Relaxed surfaces of BaFeRhAs2 (I-4m2)

Miller indices refer to the conventional cell with roughly a = 4.1 Å, c = 12.8 Å. A slab's termination, or an adsorbate's site, needn't be the most stable one. Unless it was free, the lattice is the bulk crystal's, which may come from another functional.

A (001) slab (8 As, 4 Ba, 4 Fe and 4 Rh atoms), relaxed in RPBE:
20
Lattice="5.9224 0 0 0 5.9214 0 0 0 28.4166" pbc="T T F"
Ba 0 0 8.357
As 2.961 0 9.761
As 0 2.961 9.763
Rh 1.487 1.486 11.064
Fe 4.415 1.507 11.06
Fe 1.508 4.415 11.06
Rh 4.436 4.435 11.064
As 0 0 12.298
As 2.961 2.961 12.35
Ba 2.961 0 14.209
Ba 0 2.961 14.208
As 0 0 16.066
As 2.961 2.961 16.118
Fe 1.453 1.454 17.357
Rh 4.448 1.475 17.353
Rh 1.474 4.447 17.353
Fe 4.469 4.467 17.357
As 2.961 0 18.654
As 0 2.961 18.655
Ba 2.961 2.961 20.06

A (001) slab with N added as an adsorbate (8 As, 4 Ba, 4 Fe, 1 N and 4 Rh atoms), relaxed in RPBE with the first 13 atoms held:
21
Lattice="0 5.9214 0 -5.9224 0 0 0 0 28.4166" pbc="T T F"
Ba 0 0 7.107
As -2.961 0 8.511
As 0 2.961 8.513
Rh -4.436 1.486 9.814
Fe -1.508 1.507 9.81
Fe -4.415 4.415 9.81
Rh -1.487 4.435 9.814
As 0 0 11.048
As -2.961 2.961 11.1
Ba -2.961 0 12.959
Ba 0 2.961 12.958
As 0 0 14.816
As -2.961 2.961 14.868
Fe -4.43 1.449 16.066
Rh -1.465 1.484 16.105
Rh -4.457 4.438 16.104
Fe -1.492 4.472 16.068
As -2.961 0 17.363
As -5.922 2.961 17.404
Ba -2.967 2.961 19.074
N -5.91 2.959 19.16
